Relaxed structures: MnRu2Ga

In MnRu2Ga, every Ga atom was replaced by Al, Sn or Sb. Each began in the structure of MnRu2Ga, and the atoms and the lattice relaxed within its symmetry.

MnRu2Ga (R-3m), spin-polarized, relaxed in PBEsol (our DFT code):
{"group": "R-3m", "cell": {"a": 4.184, "c": 10.222}, "sites": [["Ga", "3b", 0, 0, 0.5], ["Mn", "3a", 0, 0, 0], ["Ru", "6c", 0, 0, 0.25]]}

MnRu2Ga (R-3m), spin-polarized, relaxed in N12 (VASP):
{"group": "R-3m", "cell": {"a": 4.189, "c": 10.235}, "sites": [["Ga", "3b", 0, 0, 0.5], ["Mn", "3a", 0, 0, 0], ["Ru", "6c", 0, 0, 0.2499]]}

MnRu2Al (R-3m), spin-polarized, relaxed in PBEsol (our DFT code):
{"group": "R-3m", "cell": {"a": 4.176, "c": 10.201}, "sites": [["Al", "3b", 0, 0, 0.5], ["Mn", "3a", 0, 0, 0], ["Ru", "6c", 0, 0, 0.2499]]}

MnRu2Al (R-3m), spin-polarized, relaxed in N12 (VASP):
{"group": "R-3m", "cell": {"a": 4.174, "c": 10.195}, "sites": [["Al", "3b", 0, 0, 0.5], ["Mn", "3a", 0, 0, 0], ["Ru", "6c", 0, 0, 0.2499]]}

MnRu2Al (R-3m), spin-polarized, relaxed in HSE06 (our DFT code):
{"group": "R-3m", "cell": {"a": 4.223, "c": 10.302}, "sites": [["Al", "3b", 0, 0, 0.5], ["Mn", "3a", 0, 0, 0], ["Ru", "6c", 0, 0, 0.2501]]}

MnRu2Sn (R-3m), spin-polarized, relaxed in PBEsol (our DFT code):
{"group": "R-3m", "cell": {"a": 4.354, "c": 10.644}, "sites": [["Mn", "3a", 0, 0, 0], ["Ru", "6c", 0, 0, 0.2492], ["Sn", "3b", 0, 0, 0.5]]}

MnRu2Sn (R-3m), spin-polarized, relaxed in N12 (VASP):
{"group": "R-3m", "cell": {"a": 4.355, "c": 10.65}, "sites": [["Mn", "3a", 0, 0, 0], ["Ru", "6c", 0, 0, 0.2493], ["Sn", "3b", 0, 0, 0.5]]}

MnRu2Sn (R-3m), spin-polarized, relaxed in r2SCAN (our DFT code):
{"group": "R-3m", "cell": {"a": 4.389, "c": 10.747}, "sites": [["Mn", "3a", 0, 0, 0], ["Ru", "6c", 0, 0, 0.2493], ["Sn", "3b", 0, 0, 0.5]]}

MnRu2Sn (R-3m), spin-polarized, relaxed in HSE06 (our DFT code):
{"group": "R-3m", "cell": {"a": 4.389, "c": 10.785}, "sites": [["Mn", "3a", 0, 0, 0], ["Ru", "6c", 0, 0, 0.2503], ["Sn", "3b", 0, 0, 0.5]]}

MnRu2Sb (R-3m), spin-polarized, relaxed in PBEsol (our DFT code):
{"group": "R-3m", "cell": {"a": 4.358, "c": 10.673}, "sites": [["Mn", "3a", 0, 0, 0], ["Ru", "6c", 0, 0, 0.2484], ["Sb", "3b", 0, 0, 0.5]]}

MnRu2Sb (R-3m), spin-polarized, relaxed in N12 (VASP):
{"group": "R-3m", "cell": {"a": 4.347, "c": 10.647}, "sites": [["Mn", "3a", 0, 0, 0], ["Ru", "6c", 0, 0, 0.2486], ["Sb", "3b", 0, 0, 0.5]]}

MnRu2Sb (R-3m), spin-polarized, relaxed in r2SCAN (our DFT code):
{"group": "R-3m", "cell": {"a": 4.39, "c": 10.764}, "sites": [["Mn", "3a", 0, 0, 0], ["Ru", "6c", 0, 0, 0.2486], ["Sb", "3b", 0, 0, 0.5]]}

MnRu2Sb (R-3m), spin-polarized, relaxed in HSE06 (our DFT code):
{"group": "R-3m", "cell": {"a": 4.385, "c": 10.757}, "sites": [["Mn", "3a", 0, 0, 0], ["Ru", "6c", 0, 0, 0.2488], ["Sb", "3b", 0, 0, 0.5]]}

MnRu2Sn (R-3m), held on the lattice of MnRu2Ga, spin-polarized, relaxed in PBEsol (our DFT code):
{"group": "R-3m", "cell": {"a": 4.184, "c": 10.222}, "sites": [["Mn", "3a", 0, 0, 0], ["Ru", "6c", 0, 0, 0.2493], ["Sn", "3b", 0, 0, 0.5]]}

MnRu2Sn (R-3m), held on the lattice of MnRu2Ga, spin-polarized, relaxed in N12 (VASP):
{"group": "R-3m", "cell": {"a": 4.189, "c": 10.235}, "sites": [["Mn", "3a", 0, 0, 0], ["Ru", "6c", 0, 0, 0.2492], ["Sn", "3b", 0, 0, 0.5]]}

MnRu2Sn (R-3m), held on the lattice of MnRu2Ga, spin-polarized, relaxed in r2SCAN (our DFT code):
{"group": "R-3m", "cell": {"a": 4.217, "c": 10.303}, "sites": [["Mn", "3a", 0, 0, 0], ["Ru", "6c", 0, 0, 0.2494], ["Sn", "3b", 0, 0, 0.5]]}

MnRu2Sn (R-3m), held on the lattice of MnRu2Ga, spin-polarized, relaxed in HSE06 (our DFT code):
{"group": "R-3m", "cell": {"a": 4.235, "c": 10.338}, "sites": [["Mn", "3a", 0, 0, 0], ["Ru", "6c", 0, 0, 0.2497], ["Sn", "3b", 0, 0, 0.5]]}
